Relaxed point defects in Cu5Al25TeS39 (P1)

Each is one defect in a periodic cell, named by the atoms that it adds and removes. Nearby atoms may have rearranged, and its site needn't be the most stable one. Unless it was free, the lattice is the bulk crystal's, which may come from another functional.

S in place of one Cu atom (Al25Cu4S40Te, charge +1), relaxed in r2SCAN+rVV10:
70
Lattice="0.009 -0.011 -10.3445 -0.0075 -11.7362 -0.0125 -11.7559 -0.0075 0.0103" pbc="T T T"
Al -11.737 -11.689 -10.33
Cu -4.728 -9.446 -10.327
Al -10.681 -3.564 -10.296
Al -8.139 -10.71 -10.236
Al -1.24 -8.159 -10.233
S -1.744 -0.551 -9.051
S -10.012 -11.162 -8.97
S -6.52 -9.935 -8.957
S -2.941 -8.921 -8.98
S -11.3 -7.577 -8.96
S -7.368 -6.605 -8.984
S -4.103 -5.285 -8.984
S -0.62 -4.168 -8.994
S -8.911 -3.018 -9.042
Te -5.231 -2.054 -8.916
Al -3.536 -7.109 -7.889
Al -8.31 -4.775 -7.875
Al -10.61 -9.267 -7.789
Al -1.148 -2.377 -7.847
Al -5.99 -11.704 -7.724
S -4.125 -11.109 -6.456
S -0.613 -9.998 -6.474
S -8.83 -8.778 -6.529
S -5.287 -7.667 -6.464
S -1.783 -6.467 -6.498
S -10.036 -5.326 -6.462
S -6.563 -4.199 -6.475
S -2.926 -2.909 -6.478
S -11.171 -1.746 -6.463
S -7.737 -0.591 -6.476
Al -7.115 -2.302 -5.254
Al -1.168 -8.22 -5.171
Al -9.411 -7.137 -5.19
Al -2.389 -4.71 -5.209
Al -10.593 -3.534 -5.162
Al -11.721 -11.716 -5.105
Cu -8.27 -10.536 -5.14
Al -4.748 -9.407 -5.08
Al -5.925 -5.927 -5.148
Al -3.57 -1.15 -5.149
S -4.132 -5.295 -3.887
S -0.647 -4.115 -3.904
S -8.839 -2.893 -3.862
S -5.344 -1.802 -3.89
S -1.778 -0.582 -3.854
S -10.076 -11.07 -3.789
S -6.439 -10.027 -3.822
S -2.918 -8.776 -3.837
S -11.177 -7.631 -3.821
S -7.677 -6.52 -3.828
Al -2.395 -10.564 -2.502
Al -6.895 -8.283 -2.522
Al -0.094 -5.857 -2.471
Al -4.711 -3.531 -2.485
Al -9.43 -1.07 -2.544
S -10.081 -4.937 -1.575
S -2.842 -2.94 -1.463
S -4.16 -11.185 -1.375
S -6.507 -4.233 -1.419
S -0.586 -9.916 -1.292
S -5.155 -7.629 -1.347
S -1.852 -6.534 -1.346
S -11.224 -1.708 -1.271
S -7.645 -0.561 -1.342
S -8.703 -8.863 -1.23
S -8.656 -6.898 -0.345
Al -3.466 -1.205 -0.174
Al -5.703 -5.866 -0.098
Cu -7.216 -2.461 -0.137
Cu -2.387 -4.703 -0.049

One Cu vacancy (Al50Cu9S78Te2, charge -1), relaxed in r2SCAN+rVV10:
139
Lattice="-0.0165 -11.7252 10.3319 -11.7469 -0.0185 -10.3342 0.0016 -11.7473 -10.357" pbc="T T T"
S -11.177 -13.508 -16.818
Al -10.548 -15.275 -15.511
Al -11.693 -11.723 -15.457
S -8.83 -14.669 -14.174
S -10.09 -11.103 -14.163
S -6.415 -10.012 -14.169
S -11.144 -7.638 -14.201
Al -9.429 -12.788 -12.936
Al -6.964 -8.331 -12.854
Al -11.748 -17.652 -12.777
Al -11.741 -5.923 -12.773
S -6.522 -15.965 -11.767
S -9.963 -16.964 -11.698
S -7.655 -12.325 -11.704
S -4.127 -11.181 -11.7
S -8.812 -8.827 -11.697
S -9.958 -5.227 -11.689
S -11.19 -13.525 -11.634
Cu -7.23 -14.197 -10.48
Al -3.449 -12.947 -10.524
Cu -9.394 -18.774 -10.355
Al -8.146 -10.542 -10.436
Cu -9.375 -7.041 -10.356
Al -5.888 -5.907 -10.361
Al -10.605 -15.346 -10.288
Al -11.691 -11.74 -10.344
Cu -4.727 -9.394 -10.332
Al -10.598 -3.616 -10.273
S -1.715 -12.307 -9.062
S -9.974 -22.858 -9.025
S -11.228 -19.307 -9.038
S -7.6 -18.236 -9.018
S -4.156 -17.043 -9.034
S -8.928 -14.656 -8.997
S -9.958 -11.138 -9.034
S -6.541 -9.925 -8.999
S -2.902 -8.896 -8.986
S -11.208 -7.575 -9.028
S -7.596 -6.49 -9.004
S -8.925 -2.911 -8.988
Te -5.229 -13.782 -8.921
Al -8.257 -16.461 -7.91
Al -1.139 -14.144 -7.859
Al -3.551 -7.091 -7.899
Al -8.235 -4.707 -7.899
Al -10.528 -20.991 -7.791
Al -6.039 -11.684 -7.753
Al -10.534 -9.287 -7.82
S -8.82 -20.55 -6.505
S -5.271 -19.398 -6.472
S -10.001 -17.026 -6.472
S -2.904 -14.673 -6.464
S -11.178 -13.496 -6.471
S -4.16 -11.108 -6.454
S -0.592 -9.992 -6.514
S -8.801 -8.78 -6.521
S -5.28 -7.661 -6.461
S -1.778 -6.466 -6.492
S -9.993 -5.286 -6.469
S -6.543 -15.882 -6.438
S -7.746 -12.335 -6.45
S -6.528 -4.146 -6.423
S -7.742 -0.561 -6.384
Al -9.373 -18.882 -5.25
Al -5.932 -17.659 -5.167
Al -2.35 -16.456 -5.165
Al -10.569 -15.279 -5.165
Al -7.113 -14.036 -5.212
Al -3.595 -12.891 -5.174
Al -1.137 -8.232 -5.188
Al -9.377 -7.104 -5.217
Al -5.915 -5.908 -5.153
Al -2.343 -4.716 -5.163
Al -7.116 -2.267 -5.225
Al -4.773 -21.138 -5.063
Al -11.72 -11.72 -5.128
Cu -8.258 -10.528 -5.112
Al -4.756 -9.393 -5.07
S -2.885 -20.516 -3.868
S -7.677 -18.235 -3.859
S -4.126 -17.033 -3.888
S -0.58 -15.873 -3.865
S -5.332 -13.536 -3.866
S -1.799 -12.32 -3.9
S -2.894 -8.789 -3.851
S -11.143 -7.631 -3.852
S -4.109 -5.3 -3.874
S -5.321 -1.808 -3.86
S -8.848 -14.648 -3.828
S -10.09 -11.094 -3.803
S -6.434 -9.999 -3.798
S -7.665 -6.504 -3.842
S -0.582 -4.133 -3.848
Al -2.395 -22.301 -2.526
Al -4.724 -15.291 -2.462
Al -9.417 -12.8 -2.542
Al -2.377 -10.579 -2.516
Al -7.01 -8.291 -2.461
Al -4.713 -3.548 -2.46
S -2.85 -14.681 -1.459
S -1.821 -18.274 -1.379
S -6.537 -15.95 -1.417
S -4.132 -11.165 -1.358
S -1.813 -6.541 -1.366
S -2.838 -2.947 -1.448
S -0.583 -21.69 -1.304
S -5.247 -19.32 -1.342
S -11.203 -13.503 -1.286
S -7.645 -12.298 -1.347
S -0.569 -9.953 -1.296
S -8.846 -8.829 -1.333
S -5.245 -7.591 -1.327
Al -3.467 -12.934 -0.175
Cu -7.23 -14.182 -0.125
Cu -2.405 -16.465 -0.05
Al -11.695 -11.714 0.019
Al -8.16 -10.532 -0.048
Cu -4.737 -9.391 0.02
Al -5.898 -5.89 -0.012
Cu -2.396 -4.731 -0.042
Al -1.229 -19.891 0.064
Al -1.219 -8.16 0.072
S -4.169 -17.031 1.315
S -0.619 -15.906 1.321
S -1.723 -12.292 1.281
S -0.615 -4.172 1.33
Te -5.237 -13.755 1.434
S -6.538 -9.928 1.357
S -2.906 -8.884 1.358
Al -3.561 -7.081 2.449
Al -1.151 -14.129 2.48
Al -6.082 -11.686 2.646
S -0.583 -9.974 3.834
S -1.779 -6.447 3.847
S -2.907 -14.648 3.884
S -4.153 -11.091 3.885
Al -3.611 -12.864 5.171
Al -1.146 -8.207 5.158
S -1.798 -12.301 6.451
